Relaxed point defects in Mg2Sn3O8 (P63mc)

Each is one defect in a periodic cell, named by the atoms that it adds and removes. Nearby atoms may have rearranged, and its site needn't be the most stable one. Unless it was free, the lattice is the bulk crystal's, which may come from another functional.

Mg in place of one O atom (Mg13O47Sn18, charge +4), loosely relaxed in r2SCAN:
78
Lattice="-9.3674 -5.4083 0 0 -10.8165 0 -6.2449 0 9.3298" pbc="T T T"
Mg -6.353 -7.235 0.058
O -4.837 -2.771 0.082
O -7.745 -13.642 0.209
O -6.374 -5.217 0.244
Mg -3.088 -1.746 0.176
O -3.171 -10.575 0.333
O -6.309 -10.717 0.396
O -8.038 -8.25 0.404
O -1.807 -8.17 0.398
O -4.589 -8.146 0.389
O -3.063 -5.447 0.393
O -1.434 -2.848 0.401
O -9.395 -10.702 0.474
O -9.4 -5.4 0.502
Sn -6.29 -12.59 1.11
Sn -4.693 -4.515 1.125
Sn -4.738 -9.906 1.52
Sn -1.567 -9.899 1.538
Sn -7.833 -9.947 1.619
Sn -9.394 -7.191 1.572
Sn -3.192 -7.163 1.589
Sn -7.851 -4.499 1.583
Sn -1.631 -4.516 1.609
O -4.774 -11.803 2.405
O -1.677 -0.93 2.437
O -9.383 -14.352 2.512
O -7.797 -6.316 2.502
O -4.759 -6.12 2.49
O -3.336 -3.652 2.487
O -6.18 -3.511 2.492
O -7.659 -11.853 2.585
O -11.057 -11.679 2.639
O -6.261 -9.058 2.564
O -9.42 -9.05 2.733
O -3.167 -9.009 2.665
Mg -9.5 -12.578 3.42
Mg -6.264 -7.232 3.485
Mg -3.106 -1.815 3.514
Mg -6.085 -12.41 3.79
Mg -4.8 -4.506 3.895
Mg -12.487 -14.468 4.676
Mg -9.403 -9.046 4.8
O -7.659 -8.014 4.918
O -6.146 -5.656 4.937
O -4.622 -2.599 4.918
O -11.196 -8.071 4.99
O -4.826 -8.039 4.993
O -12.57 -5.647 5.026
O -10.665 -13.479 5.073
O -9.244 -11.178 5.062
O -12.599 -10.772 5.106
O -9.457 -5.307 5.14
O -6.355 -10.995 5.165
Sn -7.828 -6.228 6.029
Sn -6.278 -9 6.081
Sn -10.947 -6.361 6.142
Sn -10.97 -11.722 6.156
Sn -12.524 -9.053 6.293
Sn -4.705 -6.329 6.279
Sn -4.728 -0.937 6.304
Sn -9.556 -3.715 6.479
Sn -7.839 -11.57 6.567
O -9.356 -7.23 7.031
O -12.484 -12.664 7.134
O -10.839 -9.912 7.059
O -4.815 -9.928 7.12
O -7.797 -4.429 7.07
O -14.062 -9.937 7.245
O -7.841 -9.722 7.195
O -6.318 -1.857 7.227
O -12.54 -7.256 7.342
O -6.323 -7.192 7.251
O -11.111 -4.638 7.266
O -9.374 -12.649 7.386
Mg -12.685 -14.487 8.073
Mg -9.411 -8.891 8.224
Mg -6.272 -3.658 8.233
Mg -6.374 -7.231 9.253

Mg in place of one O atom (Mg13O47Sn18, charge +3, atomic moments summing to 0.6 μB), loosely relaxed in r2SCAN:
78
Lattice="-9.3674 -5.4083 0 0 -10.8165 0 -6.2449 0 9.3298" pbc="T T T"
Mg -6.359 -7.224 0.015
Mg -0.036 -7.205 0.006
Mg -3.157 -12.515 0.075
O -4.895 -13.525 0.166
O -6.367 -5.229 0.176
O -7.673 -13.603 0.326
O -3.138 -10.542 0.315
O -4.583 -8.152 0.318
O -1.758 -8.168 0.343
O -3.058 -5.415 0.327
O -9.42 -10.628 0.405
O -8.048 -8.219 0.388
O -1.463 -2.784 0.385
O -6.32 -10.812 0.479
O -9.393 -5.392 0.485
Sn -4.703 -4.5 1.042
Sn -6.27 -12.61 1.542
Sn -4.744 -9.913 1.488
Sn -1.561 -9.889 1.535
Sn -3.178 -7.167 1.485
Sn -7.823 -9.941 1.609
Sn -9.398 -7.156 1.586
Sn -7.836 -4.492 1.553
Sn -1.633 -4.492 1.571
O -4.646 -11.741 2.414
O -4.719 -6.135 2.432
O -9.384 -14.356 2.513
O -7.86 -11.766 2.545
O -11.069 -11.67 2.55
O -6.257 -8.974 2.492
O -10.998 -6.296 2.494
O -7.78 -6.302 2.484
O -6.127 -3.675 2.503
O -3.299 -3.655 2.459
O -3.174 -8.969 2.617
O -9.429 -9.003 2.687
Mg -9.529 -12.549 3.411
Mg -6.257 -7.201 3.457
Mg -3.146 -1.779 3.479
Mg -4.539 -4.592 3.751
Mg -3.176 -9 4.623
Mg -9.405 -8.981 4.721
O -7.653 -7.952 4.925
O -10.777 -13.401 4.993
O -9.428 -11.033 4.955
O -11.159 -8.014 5.011
O -4.878 -7.958 4.98
O -12.535 -5.605 4.964
O -6.137 -5.497 4.961
O -4.545 -2.748 4.967
O -6.322 -10.833 5.082
O -12.6 -10.748 5.136
O -9.421 -5.323 5.129
Mg -6.222 -3.612 5.742
Sn -6.291 -9.012 6.103
Sn -7.87 -6.273 6.094
Sn -4.747 -0.867 6.101
Sn -10.993 -11.684 6.169
Sn -7.873 -11.651 6.204
Sn -10.953 -6.284 6.167
Sn -12.487 -8.996 6.306
Sn -4.711 -6.32 6.288
Sn -9.484 -3.589 6.278
O -7.683 -4.375 6.963
O -6.298 -1.969 6.968
O -12.512 -12.617 7.137
O -4.746 -9.895 7.075
O -7.89 -9.843 7.077
O -9.386 -7.212 7.087
O -4.827 -4.429 7.144
O -10.924 -9.909 7.161
O -11.009 -4.506 7.211
O -9.43 -12.564 7.344
O -12.575 -7.173 7.29
O -6.325 -7.177 7.275
Mg -12.651 -14.386 8.119
Mg -9.373 -8.962 8.192
Mg -6.291 -3.605 8.403

Sn in place of one O atom (Mg12O47Sn19, charge +2), loosely relaxed in r2SCAN:
78
Lattice="-9.3674 -5.4083 0 0 -10.8165 0 -6.2449 0 9.3298" pbc="T T T"
Mg -0.029 -7.211 0.008
O -4.916 -13.544 0.183
Mg -3.185 -12.491 0.197
O -6.367 -5.25 0.165
O -7.675 -13.617 0.323
O -3.055 -5.438 0.303
O -1.451 -2.782 0.343
O -9.392 -10.635 0.372
O -3.134 -10.507 0.368
O -8.026 -8.23 0.372
O -4.586 -8.152 0.351
O -1.744 -8.17 0.355
O -6.296 -10.806 0.494
O -9.401 -5.386 0.479
Sn -4.693 -4.526 1.023
Sn -6.272 -12.611 1.52
Sn -4.738 -9.906 1.53
Sn -9.393 -7.173 1.541
Sn -3.158 -7.174 1.49
Sn -7.84 -4.507 1.528
Sn -1.608 -4.494 1.502
Sn -7.823 -9.946 1.594
Sn -1.553 -9.88 1.565
O -4.62 -11.775 2.393
O -4.698 -6.152 2.427
O -3.266 -3.661 2.418
O -9.368 -14.356 2.525
O -7.864 -11.777 2.529
O -11.047 -11.652 2.518
O -6.268 -8.995 2.525
O -11 -6.32 2.463
O -7.784 -6.311 2.47
O -6.1 -3.709 2.461
O -9.426 -9.004 2.661
O -3.168 -8.959 2.651
Mg -9.55 -12.526 3.481
Mg -6.268 -7.21 3.479
Mg -3.12 -1.781 3.502
Mg -4.372 -4.677 3.744
Mg -9.431 -8.992 4.717
Mg -3.187 -8.97 4.677
O -7.682 -7.954 4.949
O -6.087 -5.553 4.911
O -4.476 -2.761 4.922
O -10.852 -13.352 5.005
O -9.468 -10.995 4.986
O -11.155 -7.984 5.008
O -4.908 -7.968 4.989
O -12.548 -5.593 4.967
Sn -6.676 -3.379 4.963
O -6.355 -10.877 5.128
O -12.572 -10.758 5.158
O -9.392 -5.305 5.161
Sn -6.315 -9.041 6.106
Sn -4.749 -0.856 6.138
Sn -11.007 -11.667 6.236
Sn -7.891 -6.297 6.162
Sn -10.94 -6.24 6.162
Sn -7.948 -11.721 6.313
Sn -12.491 -8.99 6.321
Sn -4.723 -6.305 6.311
Sn -9.433 -3.48 6.321
O -7.618 -4.47 7.005
O -6.214 -1.964 7.021
O -14.1 -15.282 7.075
O -7.876 -9.862 7.128
O -9.42 -7.221 7.123
O -12.55 -12.624 7.161
O -14.067 -9.899 7.234
O -10.923 -9.857 7.182
O -10.983 -4.475 7.213
O -12.558 -7.155 7.286
O -6.327 -7.204 7.287
O -9.594 -12.418 7.549
Mg -12.633 -14.382 8.106
Mg -9.379 -8.977 8.203
Mg -6.221 -3.628 8.257
Mg -12.59 -7.239 9.315

Sn in place of one O atom (Mg12O47Sn19, charge +4), loosely relaxed in r2SCAN:
78
Lattice="-9.3674 -5.4083 0 0 -10.8165 0 -6.2449 0 9.3298" pbc="T T T"
Mg -9.371 -12.593 0.024
Mg -6.22 -7.222 0.021
Mg -3.143 -1.818 0.021
O -9.353 -10.594 0.308
O -1.692 -8.281 0.343
O -4.501 -8.235 0.312
O -6.331 -5.212 0.342
O -4.883 -2.802 0.311
O -1.35 -2.73 0.342
O -7.679 -13.668 0.369
O -6.244 -10.818 0.437
O -3.063 -10.632 0.368
O -7.997 -8.15 0.366
O -3.125 -5.408 0.386
Sn -6.225 -12.58 1.524
Sn -7.781 -9.954 1.522
Sn -4.73 -9.918 1.525
Sn -3.143 -7.171 1.475
Sn -4.64 -4.509 1.475
Sn -1.587 -4.544 1.471
Sn -1.649 -9.872 1.695
Sn -9.361 -7.306 1.697
Sn -7.725 -4.453 1.702
O -10.901 -11.763 2.405
O -4.737 -6.31 2.408
O -3.097 -3.56 2.407
O -9.376 -14.476 2.503
O -7.836 -11.762 2.468
O -4.633 -11.721 2.471
O -6.27 -8.968 2.47
O -10.879 -6.287 2.502
O -7.846 -6.279 2.502
O -9.386 -9.082 2.675
O -3.172 -8.963 2.677
O -6.175 -3.589 2.679
Mg -9.403 -12.605 3.476
Mg -6.217 -7.185 3.476
Mg -3.112 -1.841 3.473
Mg -12.423 -14.341 4.703
Mg -9.466 -8.996 4.7
Mg -6.207 -3.701 4.706
O -10.692 -13.393 4.979
O -9.37 -10.975 4.97
O -11.151 -7.972 4.978
O -7.712 -8.037 4.973
O -4.818 -8.026 4.97
O -6.252 -5.673 4.982
O -12.469 -5.527 4.963
O -7.915 -2.658 4.969
O -4.539 -2.63 4.966
O -12.486 -10.815 5.133
O -6.245 -10.815 5.056
O -9.364 -5.408 5.137
Sn -7.824 -11.748 5.993
Sn -6.26 -8.98 5.991
Sn -4.644 -0.903 5.982
Sn -10.952 -11.712 6.201
Sn -12.478 -9.037 6.199
Sn -10.9 -6.293 6.206
Sn -7.832 -6.293 6.21
Sn -4.663 -6.287 6.201
Sn -9.364 -3.635 6.205
O -12.503 -12.692 7.113
O -14.104 -9.862 7.111
O -10.856 -9.89 7.114
O -9.36 -7.274 7.14
O -10.987 -4.477 7.133
O -7.75 -4.466 7.137
O -14.204 -15.402 7.261
O -9.312 -12.592 7.276
O -7.652 -10.016 7.266
O -6.245 -7.268 7.277
O -12.537 -7.176 7.273
O -6.226 -1.624 7.263
Mg -12.469 -14.401 8.208
Mg -9.395 -9.007 8.211
Mg -6.232 -3.63 8.208
Sn -6.233 -10.818 8.54

Sn in place of one O atom (Mg12O47Sn19, charge +6), loosely relaxed in r2SCAN:
78
Lattice="-9.3674 -5.4083 0 0 -10.8165 0 -6.2449 0 9.3298" pbc="T T T"
O -2.798 -10.817 0.026
Mg -6.306 -7.221 0.093
O -1.375 -2.464 0.071
O -4.57 -8.375 0.299
O -1.776 -8.299 0.313
O -6.324 -5.19 0.259
O -4.902 -2.801 0.282
O -7.733 -13.558 0.417
O -9.452 -10.654 0.431
O -8.072 -8.217 0.367
O -9.383 -5.421 0.433
O -3.093 -5.434 0.417
O -6.35 -10.821 0.537
Mg -3.202 -1.863 0.885
Sn -3.208 -7.244 1.419
Sn -4.698 -4.548 1.386
Sn -6.258 -12.623 1.492
Sn -7.802 -4.5 1.535
Sn -7.874 -9.922 1.56
Sn -4.865 -9.877 1.648
Sn -1.602 -9.923 1.613
Sn -1.637 -4.658 1.649
Sn -9.36 -7.223 1.67
O -4.512 -11.761 2.283
O -4.806 -6.368 2.305
O -3.118 -3.447 2.276
O -1.698 -0.98 2.4
O -9.398 -14.522 2.514
O -11.057 -11.86 2.531
O -6.382 -8.959 2.547
O -7.809 -6.286 2.492
O -3.195 -9.073 2.62
O -6.211 -3.608 2.614
O -9.486 -9.037 2.675
O -7.74 -11.695 2.788
Mg -9.549 -12.78 3.374
Mg -6.254 -7.167 3.509
Mg -3.131 -1.79 3.654
Mg -6.187 -3.725 4.648
Mg -12.495 -14.416 4.692
O -7.993 -13.532 4.835
O -9.477 -11.011 4.788
Mg -9.484 -8.947 4.794
O -5.885 -10.662 4.851
O -10.701 -13.427 5.004
Sn -7.586 -11.597 4.97
O -12.596 -10.735 5.033
O -7.667 -8.1 4.999
O -11.188 -7.99 5.034
O -4.818 -7.985 4.962
O -6.275 -5.666 4.98
O -12.45 -5.569 5.049
O -4.575 -2.562 5.027
O -9.391 -5.521 5.074
Sn -11.063 -11.653 5.969
Sn -9.344 -3.755 6.044
Sn -6.182 -8.997 6.097
Sn -12.547 -9.02 6.231
Sn -7.84 -6.36 6.165
Sn -4.694 -6.285 6.177
Sn -4.631 -0.854 6.202
Sn -10.913 -6.318 6.264
O -7.814 -10.173 6.846
O -6.413 -1.734 6.907
O -12.463 -12.649 7.044
O -10.853 -9.943 7.003
O -9.365 -7.31 7.142
O -10.906 -4.458 7.133
O -7.78 -4.488 7.068
O -14.106 -9.912 7.169
O -14.181 -15.353 7.258
O -6.263 -7.246 7.279
O -12.526 -7.216 7.366
Mg -12.484 -14.393 8.138
Mg -9.468 -9.047 8.148
Mg -6.279 -3.715 8.185
Sn -7.411 -11.521 8.294
Mg -6.332 -7.244 9.264

Sn in place of one O atom (Mg12O47Sn19, charge -2), relaxed in r2SCAN:
78
Lattice="-9.3674 -5.4083 0 0 -10.8165 0 -6.2449 0 9.3298" pbc="T T T"
Mg -9.374 -12.681 0.013
Mg -6.291 -7.176 0.022
Mg -3.07 -1.778 0.018
O -7.546 -13.496 0.303
O -9.366 -10.695 0.343
O -3.27 -10.601 0.303
O -7.92 -8.348 0.295
O -1.831 -8.108 0.299
O -6.1 -5.18 0.294
O -1.436 -2.943 0.29
O -4.579 -8.181 0.353
O -4.794 -2.761 0.352
O -6.241 -10.819 0.48
O -3.126 -5.412 0.472
Sn -7.788 -9.96 1.537
Sn -1.557 -9.934 1.494
Sn -9.36 -7.2 1.492
Sn -3.159 -7.181 1.545
Sn -1.576 -4.556 1.531
Sn -7.823 -4.503 1.502
Sn -4.64 -4.492 1.541
Sn -6.218 -12.584 1.552
Sn -4.73 -9.911 1.553
O -9.39 -14.355 2.499
O -10.936 -11.738 2.517
O -7.817 -11.731 2.535
O -4.672 -11.715 2.543
O -6.261 -9 2.534
O -10.987 -6.364 2.49
O -7.747 -6.335 2.503
O -4.706 -6.294 2.515
O -3.099 -3.597 2.513
O -9.362 -9.022 2.642
O -3.133 -9.023 2.657
O -6.247 -3.594 2.657
Mg -9.408 -12.63 3.49
Mg -6.24 -7.176 3.492
Mg -3.1 -1.826 3.496
Mg -9.309 -9.044 4.743
Mg -12.569 -14.472 4.818
Mg -6.253 -3.513 4.817
O -8.07 -13.427 4.914
O -9.421 -11.06 4.922
O -7.615 -7.948 4.925
O -4.888 -7.932 4.912
O -12.444 -5.679 4.928
O -4.432 -2.619 4.924
O -10.824 -13.446 5.006
O -11.044 -8.051 5.005
O -6.249 -5.539 5.004
O -12.491 -10.813 5.089
O -6.244 -10.818 5.1
O -9.372 -5.41 5.081
Sn -7.811 -11.718 6.113
Sn -6.244 -9.011 6.114
Sn -9.386 -3.633 6.146
Sn -4.686 -0.901 6.135
Sn -10.962 -11.709 6.16
Sn -12.478 -9.042 6.159
Sn -10.899 -6.307 6.153
Sn -7.83 -6.285 6.15
Sn -4.668 -6.282 6.153
O -13.75 -15.138 6.739
O -6.255 -2.153 6.74
O -8.07 -9.764 6.797
O -12.495 -12.623 7.127
O -14.06 -9.91 7.126
O -10.927 -9.912 7.136
O -9.368 -7.216 7.128
O -10.94 -4.5 7.117
O -7.805 -4.5 7.117
O -9.368 -12.616 7.276
O -12.489 -7.21 7.284
O -6.247 -7.213 7.275
Mg -12.425 -14.378 8.19
Mg -9.436 -8.977 8.19
Mg -6.249 -3.683 8.183
Sn -6.229 -10.818 8.762

Sn in place of one O atom (Mg12O47Sn19, charge +3, atomic moments summing to 0.8 μB), loosely relaxed in r2SCAN:
78
Lattice="-9.3674 -5.4083 0 0 -10.8165 0 -6.2449 0 9.3298" pbc="T T T"
Mg -6.348 -7.233 0.01
Mg -0.03 -7.21 0.012
O -4.9 -13.54 0.172
Mg -3.16 -12.509 0.17
O -6.368 -5.24 0.184
O -7.671 -13.613 0.319
O -3.136 -10.526 0.34
O -4.579 -8.15 0.343
O -3.055 -5.433 0.316
O -9.403 -10.634 0.375
O -8.036 -8.223 0.37
O -1.749 -8.166 0.36
O -1.448 -2.79 0.351
O -6.298 -10.806 0.479
O -9.399 -5.39 0.475
Sn -4.694 -4.517 1.036
Sn -6.27 -12.606 1.514
Sn -4.74 -9.909 1.514
Sn -3.159 -7.172 1.498
Sn -7.842 -4.501 1.533
Sn -1.609 -4.499 1.52
Sn -7.82 -9.941 1.585
Sn -1.557 -9.888 1.55
Sn -9.395 -7.169 1.551
O -4.631 -11.766 2.396
O -4.704 -6.146 2.433
O -3.273 -3.658 2.429
O -9.374 -14.359 2.515
O -7.859 -11.769 2.52
O -6.264 -8.986 2.51
O -11.002 -6.318 2.468
O -7.788 -6.304 2.477
O -6.118 -3.684 2.499
O -11.056 -11.653 2.553
O -3.168 -8.968 2.644
O -9.424 -9.006 2.668
Mg -9.517 -12.543 3.447
Mg -6.269 -7.201 3.457
Mg -3.136 -1.783 3.481
Mg -4.367 -4.68 3.748
Mg -9.422 -8.99 4.703
Mg -3.178 -8.979 4.659
O -7.668 -7.939 4.94
O -6.109 -5.482 4.936
O -4.548 -2.776 4.944
O -10.778 -13.395 5.021
O -9.406 -11.032 5
O -11.187 -8.021 5.01
O -4.892 -7.925 4.982
O -12.553 -5.61 4.965
Sn -6.693 -3.355 4.976
O -6.347 -10.842 5.126
O -12.565 -10.762 5.166
O -9.421 -5.318 5.165
Sn -6.287 -8.999 6.098
Sn -4.749 -0.852 6.138
Sn -10.982 -11.686 6.212
Sn -10.962 -6.289 6.16
Sn -7.894 -6.292 6.153
Sn -7.893 -11.617 6.333
Sn -12.496 -9.008 6.343
Sn -4.709 -6.296 6.323
Sn -9.501 -3.576 6.358
O -7.67 -4.421 6.985
O -6.265 -1.956 6.994
O -12.516 -12.64 7.139
O -4.733 -9.868 7.07
O -7.855 -9.792 7.147
O -9.42 -7.223 7.112
O -14.084 -9.895 7.244
O -10.901 -9.892 7.172
O -11.031 -4.534 7.241
O -12.58 -7.172 7.292
O -6.324 -7.174 7.282
O -9.466 -12.529 7.441
Mg -12.649 -14.388 8.123
Mg -9.383 -8.955 8.217
Mg -6.244 -3.618 8.282

Sn in place of one O atom (Mg12O47Sn19, charge +5, atomic moments summing to 0.6 μB), loosely relaxed in r2SCAN:
78
Lattice="-9.3674 -5.4083 0 0 -10.8165 0 -6.2449 0 9.3298" pbc="T T T"
O -2.871 -10.819 0.064
Mg -6.306 -7.235 0.065
O -1.405 -2.537 0.126
O -4.57 -8.36 0.291
O -1.79 -8.303 0.284
O -6.338 -5.211 0.262
O -4.923 -2.811 0.303
O -7.741 -13.57 0.397
O -9.434 -10.652 0.41
O -8.068 -8.226 0.359
O -9.449 -5.469 0.371
O -3.119 -5.429 0.408
O -6.351 -10.835 0.531
Mg -3.237 -1.882 0.913
Sn -3.205 -7.239 1.419
Sn -4.717 -4.557 1.4
Sn -6.283 -12.634 1.507
Sn -7.832 -4.516 1.498
Sn -7.871 -9.93 1.567
Sn -4.855 -9.892 1.614
Sn -1.614 -9.933 1.581
Sn -9.376 -7.23 1.646
Sn -1.638 -4.637 1.6
O -4.535 -11.769 2.299
O -4.802 -6.372 2.32
O -3.132 -3.466 2.294
O -1.71 -0.983 2.394
O -9.412 -14.515 2.462
O -6.365 -8.958 2.523
O -1.656 -6.446 2.467
O -7.834 -6.289 2.48
O -3.199 -9.073 2.6
O -6.241 -3.628 2.608
O -9.484 -9.037 2.66
O -7.743 -11.697 2.777
Mg -9.573 -12.798 3.402
Mg -6.261 -7.174 3.509
Mg -3.133 -1.781 3.662
Mg -12.486 -14.413 4.688
Mg -6.194 -3.713 4.653
O -7.98 -13.536 4.815
O -9.477 -10.998 4.767
Mg -9.477 -8.952 4.793
O -5.903 -10.671 4.868
O -10.732 -13.444 4.981
Sn -7.607 -11.605 4.998
O -7.663 -8.074 4.991
O -11.162 -7.962 5.019
O -4.819 -7.99 4.952
O -6.245 -5.657 4.966
O -12.455 -5.566 5.041
O -4.557 -2.568 5.021
O -12.494 -10.784 5.083
O -9.376 -5.39 5.139
Sn -10.96 -11.708 6.101
Sn -6.185 -8.989 6.107
Sn -12.504 -9.029 6.205
Sn -7.83 -6.31 6.152
Sn -4.655 -6.288 6.161
Sn -9.338 -3.622 6.204
Sn -4.628 -0.856 6.215
Sn -10.894 -6.275 6.25
O -7.804 -10.158 6.855
O -6.378 -1.752 6.939
O -10.82 -9.908 7.017
O -12.473 -12.655 7.089
O -14.07 -9.911 7.147
O -9.35 -7.281 7.123
O -7.734 -4.48 7.104
O -14.149 -15.333 7.233
O -10.929 -4.46 7.183
O -12.506 -7.217 7.348
O -6.256 -7.23 7.265
Mg -12.501 -14.394 8.146
Mg -9.453 -9.005 8.141
Sn -7.567 -11.622 8.247
Mg -6.223 -3.722 8.18
Mg -6.339 -7.242 9.253

Sn in place of one O atom (Mg12O47Sn19, charge -1, atomic moments summing to 0.7 μB), loosely relaxed in r2SCAN:
78
Lattice="-9.3674 -5.4083 0 0 -10.8165 0 -6.2449 0 9.3298" pbc="T T T"
Mg -3.104 -1.799 0.034
O -9.366 -10.676 0.317
O -3.209 -10.608 0.288
O -7.904 -8.342 0.29
O -4.562 -8.192 0.328
O -1.813 -8.103 0.298
O -1.419 -2.897 0.264
O -4.843 -2.788 0.343
O -7.611 -13.577 0.373
O -3.156 -5.399 0.442
O -6.214 -5.195 0.353
O -6.242 -10.848 0.461
Sn -7.781 -9.962 1.518
Sn -4.716 -9.925 1.514
Sn -1.538 -9.899 1.525
Sn -9.327 -7.197 1.505
Sn -3.158 -7.171 1.517
Sn -4.661 -4.504 1.539
Sn -1.586 -4.536 1.485
Sn -6.235 -12.592 1.558
Sn -7.827 -4.497 1.702
O -10.985 -6.358 2.45
O -10.94 -11.715 2.485
O -7.826 -11.725 2.529
O -4.657 -11.725 2.503
O -6.243 -9.011 2.506
O -4.708 -6.305 2.501
O -3.107 -3.581 2.47
O -9.404 -14.357 2.604
O -9.366 -9.02 2.612
O -3.131 -9.011 2.633
O -7.759 -6.337 2.599
O -6.226 -3.587 2.709
Mg -9.43 -12.586 3.499
Mg -6.214 -7.212 3.497
Mg -3.095 -1.823 3.474
Mg -12.525 -14.445 4.729
Mg -9.351 -9.02 4.672
O -8.054 -13.432 4.913
O -9.424 -11.025 4.931
O -7.628 -7.994 4.937
O -4.862 -7.964 4.924
O -12.444 -5.642 4.916
Mg -6.243 -3.552 4.861
O -4.445 -2.617 4.915
O -10.812 -13.42 5.017
O -11.068 -8.031 4.981
O -6.242 -5.581 4.99
O -12.482 -10.822 5.1
O -6.24 -10.811 5.066
O -9.377 -5.406 5.085
Sn -7.815 -11.721 6.055
Sn -12.477 -9.039 6.149
Sn -6.241 -9.019 6.097
Sn -7.83 -6.296 6.138
Sn -4.679 -0.9 6.079
Sn -10.962 -11.704 6.197
Sn -10.901 -6.301 6.154
Sn -4.662 -6.291 6.158
Sn -9.387 -3.63 6.154
O -13.818 -15.192 6.837
O -6.257 -2.065 6.798
O -7.975 -9.849 6.913
O -14.085 -9.888 7.085
O -10.922 -9.894 7.138
O -9.365 -7.235 7.107
O -10.945 -4.501 7.131
O -7.778 -4.492 7.083
O -12.506 -12.622 7.158
O -9.353 -12.609 7.276
O -12.499 -7.198 7.265
O -6.244 -7.228 7.266
Mg -12.449 -14.395 8.205
Mg -9.414 -8.983 8.183
Mg -6.243 -3.662 8.176
Sn -6.172 -10.776 8.772
Mg -6.258 -7.251 9.323
Mg -12.52 -7.196 9.326
